Relaxed surfaces of PSbAl2 (P-4m2)

Miller indices refer to the conventional cell with roughly a = 4.1 Å, c = 5.8 Å. A slab's termination, or an adsorbate's site, needn't be the most stable one. Unless it was free, the lattice is the bulk crystal's, which may come from another functional.

A (100) slab (8 Al, 4 P and 4 Sb atoms), relaxed in r2SCAN with the first 8 atoms held:
16
Lattice="4.1121 0 0 0 5.8357 0 0 0 28.6724" pbc="T T F"
P 0 0 11.252
Al 2.056 1.298 11.252
Sb 2.056 2.918 13.308
Al 0 4.538 13.308
P 0 0 15.364
Al 2.056 1.298 15.364
Sb 2.056 2.918 17.42
Al 0 4.538 17.42
P 0 5.668 7.116
Al 2.056 0.91 7.529
Sb 2.056 2.934 9.151
Al 0 4.552 9.2
P 0 0.051 19.407
Al 2.056 1.371 19.61
Al 0 4.055 20.893
Sb 2.056 2.797 21.882

A (112) slab (14 Al, 7 P and 7 Sb atoms), relaxed in r2SCAN:
28
Lattice="5.8154 0 0 0 8.2386 0 0 0 26.8652" pbc="T T F"
Sb 3.049 2.152 6.848
P 2.926 6.048 7.267
Al 1.987 8.133 7.705
Al 1.66 4.162 7.808
Al 4.317 6.031 9.182
Sb 5.716 0.029 9.264
Al 4.195 2.194 9.278
P 5.715 4.078 9.378
P 2.824 2.055 11.318
Al 1.399 4.016 11.298
Sb 2.855 6.211 11.383
Al 1.344 0.127 11.48
Al 4.264 1.961 13.276
P 5.727 0.029 13.433
Sb 5.714 4.148 13.433
Al 4.264 6.335 13.589
Al 1.344 8.169 15.385
Sb 2.855 2.085 15.482
P 2.824 6.241 15.547
Al 1.399 4.28 15.567
P 5.715 4.218 17.487
Sb 5.716 0.028 17.601
Al 4.195 6.102 17.587
Al 4.317 2.265 17.683
Al 1.66 4.134 19.057
Al 1.987 0.163 19.16
P 2.926 2.248 19.598
Sb 3.049 6.144 20.017

A (113) slab (28 Al, 14 P and 14 Sb atoms), relaxed in r2SCAN:
56
Lattice="5.8154 0 0 0 20.9903 0 0 0 25.5975" pbc="T T F"
Sb 5.159 19.709 7.305
P 3.19 13.483 7.814
P 5.695 3.019 7.91
Al 4.409 1.101 8.262
Sb 5.748 7.523 8.397
Al 2.243 11.415 8.561
Al 2.289 15.451 8.589
Al 4.769 5.07 8.686
Sb 3.116 18.072 8.657
Al 4.035 9.494 9.247
Al 1.175 19.826 9.331
P 0.069 11.192 9.539
P 2.619 0.746 9.724
Al 4.624 13.209 9.688
Al 1.279 2.746 9.811
Sb 0.153 15.496 10.176
Sb 2.683 4.937 10.263
Al 1.133 7.077 10.774
Al 4.405 17.548 10.939
P 2.741 8.838 11.231
P 5.806 19.412 11.366
Al 4.255 0.323 11.54
Al 1.388 10.787 11.511
Sb 2.977 12.942 11.816
Sb 5.656 2.495 11.988
Al 1.519 15.048 12.41
Al 4.141 4.628 12.487
P 5.646 6.49 12.799
P 2.954 16.985 12.799
Al 4.141 8.351 13.11
Al 1.519 18.922 13.187
Sb 5.656 10.485 13.609
Sb 2.977 0.038 13.782
Al 1.388 2.193 14.087
Al 4.255 12.656 14.057
P 5.806 14.557 14.231
P 2.741 4.141 14.366
Al 4.405 16.422 14.658
Al 1.133 5.902 14.824
Sb 2.683 8.042 15.335
Sb 0.153 18.474 15.421
Al 1.279 10.234 15.786
P 2.619 12.233 15.874
Al 4.624 20.76 15.91
P 0.069 1.788 16.059
Al 1.175 14.144 16.266
Al 4.035 3.485 16.351
Al 4.769 7.91 16.911
Sb 3.116 15.898 16.94
Al 2.243 1.564 17.036
Al 2.289 18.519 17.008
Sb 5.748 5.456 17.201
Al 4.409 11.878 17.336
P 5.695 9.961 17.687
P 3.19 20.486 17.784
Sb 5.159 14.26 18.292

A (110) slab (10 Al, 5 P and 5 Sb atoms), relaxed in r2SCAN:
20
Lattice="5.8154 0 0 0 5.8357 0 0 0 28.8185" pbc="T T F"
Sb 0.243 2.696 8.27
P 2.804 0.111 8.778
Al 4.051 4.097 8.856
Al 4.513 1.275 10.008
Al 1.317 4.548 10.034
Sb 2.937 2.937 11.44
P 0.002 0 11.585
Al 1.512 1.269 12.942
Al 4.371 4.535 12.975
P 2.942 0 14.409
Sb 0.065 2.918 14.409
Al 4.371 1.3 15.844
Al 1.512 4.567 15.877
P 0.002 0 17.233
Sb 2.937 2.899 17.379
Al 1.317 1.288 18.785
Al 4.513 4.56 18.81
Al 4.051 1.739 19.962
P 2.804 5.724 20.04
Sb 0.243 3.14 20.549
